Relaxed point defects in CuTiTaO5 (C2/m)

Each is one defect in a periodic cell, named by the atoms that it adds and removes. Nearby atoms may have rearranged, and its site needn't be the most stable one. Unless it was free, the lattice is the bulk crystal's, which may come from another functional.

Ta in place of one Cu atom (Cu7O40Ta9Ti8, charge +4), loosely relaxed in r2SCAN:
64
Lattice="-0.4494 7.5619 6.5261 0.4494 7.5619 -6.5261 -9.306 5.6714 0.0193" pbc="T T T"
O -2.018 9.412 -6.199
O -4.03 11.359 -5.515
Cu -0.382 9.184 -5.416
Ti -3.563 9.486 -5.211
O -5.694 9.469 -4.882
Ta -6.283 11.343 -4.707
O -8.112 14.906 -4.541
O -8.038 11.374 -4.17
O -2.874 9.437 -3.503
O -5.767 7.546 -2.893
O -5.511 11.333 -2.946
O -5.768 15.131 -2.91
O -0.72 13.415 -1.885
Ta -2.814 5.598 -1.845
Cu -8.288 11.452 -1.748
Ta -2.484 13.233 -1.698
O -0.864 5.808 -1.612
O -3.261 7.489 -1.645
Ta -2.651 9.353 -1.616
O -3.136 15.102 -1.606
O -2.894 11.284 -1.498
O -0.875 8.47 -1.273
Cu -8.546 7.399 -1.164
Ti -5.307 7.518 -1.174
Ti -5.131 11.35 -1.21
Ti -5.212 15.146 -1.23
O -4.703 5.609 -0.983
O -4.608 9.431 -0.965
Cu -8.463 14.683 -0.975
O -4.626 13.211 -0.893
O -6.841 11.338 -0.548
O -6.929 7.464 -0.317
O -6.83 15.092 -0.313
O -6.834 18.935 -0.232
Ta -0.674 6.88 0.024
O -2.348 13.279 0.397
O -2.319 6.073 0.45
O -2.488 9.358 0.517
O -4.669 7.563 0.964
O -4.728 11.327 0.954
O -4.547 15.138 1.012
Ti -4.049 13.284 1.103
O -8.669 11.878 1.23
Ti -4.129 5.654 1.321
Ti -4.194 9.424 1.285
Cu -0.711 13.381 1.293
Cu -0.887 9.309 1.387
O -6.381 9.484 1.544
Ta -6.758 11.414 1.591
O -6.151 13.246 1.59
O -6.132 5.656 1.668
Ta -6.794 7.545 1.763
Ta -6.699 15.145 1.771
O -8.5 15.068 1.964
O -3.49 13.118 2.879
O -3.515 5.637 2.961
O -3.722 9.491 2.981
O -6.472 11.342 3.513
O -1.269 9.41 4.49
Ta -3.035 9.406 4.802
O -3.62 11.314 4.992
Ti -5.788 11.267 5.226
Cu -8.915 11.601 5.53
O -5.234 9.455 5.572

Ta in place of one Cu atom (Cu7O40Ta9Ti8, charge +3, atomic moments summing to 0.8 μB), loosely relaxed in r2SCAN:
64
Lattice="-0.4494 7.5619 6.5261 0.4494 7.5619 -6.5261 -9.306 5.6714 0.0193" pbc="T T T"
O -4.041 11.355 -5.514
Cu -0.382 9.203 -5.416
Ti -3.56 9.486 -5.203
O -5.692 9.473 -4.88
Ta -6.284 11.346 -4.706
O -8.111 14.923 -4.539
O -8.038 11.381 -4.164
O -2.889 9.428 -3.507
O -5.761 7.541 -2.892
O -5.513 11.333 -2.947
O -5.764 15.129 -2.906
Ta -2.786 5.616 -1.856
O -0.726 13.387 -1.885
O -0.893 5.877 -1.734
Cu -8.314 11.473 -1.722
Ta -2.497 13.224 -1.711
O -3.283 7.495 -1.614
Ta -2.616 9.338 -1.597
O -3.13 15.102 -1.604
O -2.905 11.283 -1.518
O -0.888 8.469 -1.308
Cu -8.543 7.411 -1.169
Ti -5.304 7.525 -1.172
Ti -5.137 11.336 -1.206
Ti -5.213 15.149 -1.218
O -4.707 5.612 -0.963
O -4.634 9.431 -0.959
Cu -8.482 14.663 -0.955
Cu -8.474 19.123 -0.992
O -4.626 13.212 -0.905
O -6.849 11.35 -0.543
O -6.932 7.471 -0.31
O -6.84 15.091 -0.317
O -6.838 18.927 -0.23
Ta -0.645 6.795 0.1
O -2.465 1.863 0.322
O -2.32 5.98 0.428
O -2.347 13.271 0.392
O -2.499 9.407 0.497
O -4.718 11.336 0.941
O -4.663 7.558 0.964
O -4.546 15.142 0.989
Ti -4.051 13.282 1.094
Ti -4.119 5.656 1.296
Cu -0.866 9.261 1.349
Ti -4.183 9.429 1.266
O -8.628 11.834 1.344
Cu -0.714 13.368 1.299
O -6.376 9.483 1.555
Ta -6.75 11.415 1.609
O -6.153 13.253 1.59
O -6.14 5.657 1.663
Ta -6.79 7.547 1.768
Ta -6.702 15.153 1.773
O -8.491 15.126 1.989
O -3.512 5.644 2.946
O -3.523 13.146 2.866
O -3.719 9.49 2.976
O -6.441 11.349 3.533
O -1.272 9.419 4.496
Ta -3.042 9.413 4.791
O -3.618 11.322 4.971
Ti -5.771 11.282 5.241
O -5.227 9.459 5.564

Ta in place of one Ti atom (Cu20O100Ta21Ti19, charge +1), relaxed in r2SCAN:
160
Lattice="-0.8989 0 13.0522 9.306 -9.4524 -0.0193 9.306 9.4524 -0.0193" pbc="T T T"
O 6.869 -3.781 0.32
O 16.171 -1.9 0.3
O 6.912 -0.001 0.302
O 16.171 1.893 0.299
O 6.87 3.778 0.321
O 14.027 -3.781 0.912
O 4.737 -1.895 0.948
O 14.026 -0.002 0.909
O 4.735 1.891 0.947
O 14.028 3.778 0.911
Cu 8.503 -3.795 1.13
Cu 8.552 -0.001 1.105
Cu 8.504 3.796 1.13
Cu 8.483 -7.546 1.151
Ti 5.241 -3.823 1.189
Ti 14.538 -1.886 1.166
Ta 5.232 -0.002 1.195
Ti 14.539 1.881 1.166
Ti 5.241 3.82 1.19
Cu 8.482 7.531 1.153
O 12.43 -5.674 1.581
O 12.436 -1.893 1.582
O 3.14 -0.001 1.595
O 12.436 1.892 1.582
O 12.431 5.673 1.581
Ta 11.889 -3.775 1.731
Ta 11.905 -0.001 1.736
Ta 11.891 3.773 1.731
Ta 2.555 -1.918 1.752
Ta 2.555 1.916 1.751
O 10.105 -3.783 1.93
O 10.122 -0.002 1.947
O 10.107 3.781 1.93
O 10.084 -7.538 1.956
O 10.084 7.53 1.957
O 5.743 -3.778 2.898
O 15.046 -1.893 2.877
O 5.786 -0.002 2.939
O 15.048 1.89 2.877
O 5.743 3.776 2.898
O 12.423 -3.792 3.588
O 3.132 -1.869 3.594
O 12.434 -0.001 3.592
O 3.132 1.866 3.594
O 12.424 3.789 3.588
O 8.057 -7.57 4.558
O 8.06 -3.797 4.563
O 8.083 0.003 4.606
O 8.06 3.795 4.564
O 8.055 7.573 4.557
Ta 15.575 -1.89 4.739
Ta 15.577 1.889 4.739
Ta 6.275 -3.787 4.763
Ta 6.308 -0.001 4.849
Ta 6.276 3.785 4.763
O 5.732 -5.672 4.9
O 5.745 -1.887 4.903
O 15.037 -0.001 4.883
O 5.744 1.885 4.904
O 5.731 5.668 4.899
Cu 9.668 -7.583 5.341
Ti 12.935 -3.781 5.303
Ti 3.64 -1.894 5.313
Ti 12.942 0 5.308
Ti 3.64 1.893 5.313
Ti 12.935 3.781 5.303
Cu 9.665 7.585 5.34
Cu 9.664 -3.802 5.357
Cu 9.691 0.008 5.381
Cu 9.665 3.799 5.359
O 4.143 -3.776 5.574
O 13.445 -1.895 5.56
O 4.152 -0.001 5.59
O 13.446 1.893 5.561
O 4.143 3.774 5.574
O 11.298 -3.789 6.168
O 1.994 -1.882 6.171
O 11.315 0.002 6.185
O 1.996 1.882 6.172
O 11.299 3.788 6.168
O 6.424 -3.781 6.842
O 15.724 -1.898 6.818
O 15.727 1.889 6.818
O 6.425 3.777 6.843
O 6.431 -0.002 6.88
O 13.581 -3.788 7.431
O 4.27 -1.89 7.439
O 13.589 -0.002 7.439
O 4.271 1.886 7.44
O 13.583 3.784 7.431
Cu 8.052 -7.576 7.646
Cu 8.048 7.552 7.647
Ti 4.786 -3.787 7.707
Cu 8.058 -3.792 7.655
Ti 14.092 -1.894 7.692
Ti 4.749 -0.003 7.692
Cu 8.066 -0.001 7.691
Ti 14.094 1.888 7.69
Ti 4.785 3.782 7.707
Cu 8.059 3.792 7.656
O 11.989 -5.676 8.106
O 11.995 -1.895 8.114
O 2.675 -0.002 8.12
O 11.995 1.892 8.115
O 11.99 5.673 8.105
Ta 2.133 -1.898 8.246
Ta 2.135 1.893 8.247
Ta 11.449 -3.782 8.25
Ta 11.461 -0.002 8.263
Ta 11.45 3.778 8.25
O 9.658 -7.563 8.433
O 9.664 -3.785 8.447
O 9.665 3.782 8.448
O 9.657 7.548 8.431
O 9.676 -0.002 8.469
O 5.292 -3.763 9.423
O 14.613 -1.899 9.403
O 5.279 -0.002 9.404
O 14.612 1.896 9.403
O 5.294 3.762 9.423
O 11.974 -3.793 10.115
O 2.664 -1.881 10.119
O 11.986 -0.002 10.122
O 2.665 1.878 10.12
O 11.975 3.79 10.115
O 7.61 -7.569 11.109
O 7.604 -3.785 11.092
O 7.613 -0.001 11.052
O 7.605 3.785 11.093
O 7.612 7.568 11.114
Ta 5.828 -0.001 11.229
Ta 5.819 -3.784 11.281
Ta 15.128 -1.891 11.266
Ta 15.127 1.889 11.265
Ta 5.82 3.782 11.282
O 5.279 -5.668 11.43
O 5.276 -1.883 11.437
O 14.588 -0.002 11.415
O 5.275 1.88 11.437
O 5.278 5.665 11.431
Ti 12.479 -3.776 11.825
Ti 3.176 -1.914 11.814
Ti 12.479 0 11.837
Ti 3.175 1.913 11.816
Ti 12.48 3.774 11.825
Cu 9.217 -7.583 11.905
Cu 9.21 -3.795 11.886
Cu 9.212 -0.001 11.868
Cu 9.211 3.796 11.888
Cu 9.216 7.583 11.914
O 3.686 -3.775 12.107
O 12.993 -1.894 12.087
O 3.703 -0.001 12.129
O 12.993 1.892 12.087
O 3.686 3.774 12.107
O 10.845 -3.79 12.697
O 1.556 -1.873 12.726
O 10.839 -0.001 12.698
O 1.553 1.874 12.724
O 10.846 3.79 12.697

Ti in place of one Ta atom (Cu20O100Ta19Ti21, charge -1), relaxed in r2SCAN:
160
Lattice="-0.8989 0 13.0522 9.306 -9.4524 -0.0193 9.306 9.4524 -0.0193" pbc="T T T"
O 6.869 -3.793 0.32
O 16.17 -1.882 0.297
O 6.868 0 0.322
O 16.171 1.879 0.298
O 6.87 3.793 0.321
O 14.017 -3.776 0.907
O 4.714 -1.897 0.932
O 14.017 0 0.908
O 4.715 1.897 0.933
O 14.018 3.776 0.908
Cu 8.503 -7.589 1.122
Cu 8.503 -3.795 1.131
Cu 8.495 0.001 1.148
Cu 8.504 3.795 1.133
Cu 8.501 7.577 1.12
Ti 5.23 -3.779 1.186
Ti 14.531 -1.89 1.165
Ti 5.248 -0.001 1.245
Ti 14.532 1.889 1.166
Ti 5.23 3.778 1.187
O 12.433 -5.668 1.584
O 12.432 -1.889 1.585
O 3.127 0.001 1.606
O 12.433 1.89 1.586
O 12.432 5.67 1.583
Ta 11.897 -3.782 1.733
Ta 2.595 -1.888 1.748
Ta 11.893 0.001 1.732
Ta 2.596 1.887 1.749
Ta 11.897 3.782 1.733
O 10.111 -7.575 1.914
O 10.108 -3.788 1.925
O 10.106 0.001 1.93
O 10.109 3.787 1.926
O 10.109 7.567 1.911
O 5.742 -3.799 2.894
O 15.052 -1.887 2.875
O 5.736 0.001 2.915
O 15.053 1.889 2.875
O 5.743 3.801 2.894
O 12.418 -3.779 3.592
O 3.106 -1.895 3.608
O 12.422 0 3.59
O 3.107 1.897 3.609
O 12.419 3.78 3.593
O 8.056 -7.544 4.586
O 8.05 -3.74 4.573
O 8.009 0.004 4.573
O 8.051 3.748 4.574
O 8.056 7.552 4.585
Ta 15.57 -1.899 4.744
Ta 15.57 1.902 4.744
Ta 6.259 -3.735 4.763
Ti 6.301 0.002 4.763
Ta 6.259 3.738 4.764
O 5.728 -5.664 4.905
O 5.714 -1.88 4.905
O 15.033 0.001 4.882
O 5.715 1.883 4.906
O 5.727 5.666 4.905
Ti 12.941 -3.791 5.305
Ti 3.664 -1.859 5.313
Ti 12.926 0.002 5.306
Ti 3.665 1.863 5.314
Ti 12.941 3.795 5.306
Cu 9.676 -7.542 5.363
Cu 9.66 -3.771 5.359
Cu 9.614 0.002 5.363
Cu 9.658 3.779 5.364
Cu 9.675 7.552 5.363
O 4.143 -3.782 5.587
O 13.444 -1.889 5.56
O 4.085 0.001 5.614
O 13.444 1.892 5.56
O 4.144 3.785 5.587
O 11.296 -3.783 6.169
O 2.006 -1.908 6.191
O 11.275 0.001 6.153
O 2.007 1.914 6.191
O 11.296 3.787 6.169
O 6.423 -3.801 6.85
O 15.721 -1.879 6.831
O 6.413 -0.001 6.837
O 15.722 1.878 6.831
O 6.424 3.802 6.851
O 13.572 -3.774 7.435
O 13.562 0.001 7.428
O 13.573 3.775 7.436
O 4.277 -1.899 7.462
O 4.277 1.9 7.462
Cu 8.057 0 7.602
Cu 8.055 -7.594 7.652
Ti 4.785 -3.78 7.706
Cu 8.058 -3.803 7.652
Ti 14.079 -1.89 7.685
Ti 4.813 -0.001 7.684
Ti 14.08 1.89 7.686
Ti 4.785 3.78 7.707
Cu 8.058 3.805 7.656
Cu 8.053 7.585 7.654
O 11.99 -5.666 8.119
O 11.978 -1.888 8.106
O 2.673 0.001 8.138
O 11.979 1.89 8.106
O 11.99 5.668 8.119
Ta 11.438 0.001 8.243
Ta 11.449 -3.784 8.252
Ta 2.147 -1.885 8.262
Ta 2.148 1.885 8.263
Ta 11.449 3.785 8.253
O 9.664 -7.577 8.441
O 9.661 -3.795 8.449
O 9.65 0.001 8.426
O 9.663 7.57 8.44
O 9.662 3.795 8.451
O 5.293 -3.795 9.424
O 14.59 -1.883 9.401
O 5.292 0.002 9.426
O 14.592 1.885 9.402
O 5.294 3.797 9.425
O 11.968 -3.769 10.119
O 2.664 -1.903 10.136
O 11.955 0.002 10.113
O 2.664 1.905 10.136
O 11.969 3.77 10.119
O 7.598 -7.568 11.092
O 7.598 -3.792 11.093
O 7.597 0.002 11.096
O 7.599 3.793 11.094
O 7.596 7.579 11.089
Ta 5.809 -3.781 11.286
Ta 15.113 -1.887 11.263
Ta 5.806 0.001 11.284
Ta 15.115 1.89 11.264
Ta 5.81 3.783 11.286
O 5.272 -5.676 11.433
O 5.277 -1.896 11.435
O 14.571 0.001 11.408
O 5.278 1.897 11.435
O 5.272 5.678 11.432
Ti 12.476 -3.783 11.833
Ti 3.174 -1.88 11.848
Ti 12.47 0.002 11.826
Ti 3.176 1.883 11.849
Ti 12.476 3.786 11.834
Cu 9.21 -7.574 11.878
Cu 9.203 -3.797 11.89
Cu 9.197 0.003 11.9
Cu 9.203 3.796 11.891
Cu 9.208 7.588 11.876
O 3.687 -3.784 12.105
O 12.987 -1.887 12.085
O 3.684 0.001 12.087
O 12.989 1.889 12.086
O 3.688 3.786 12.105
O 10.837 -3.781 12.697
O 1.533 -1.885 12.71
O 10.837 0.002 12.698
O 1.536 1.891 12.711
O 10.838 3.782 12.698
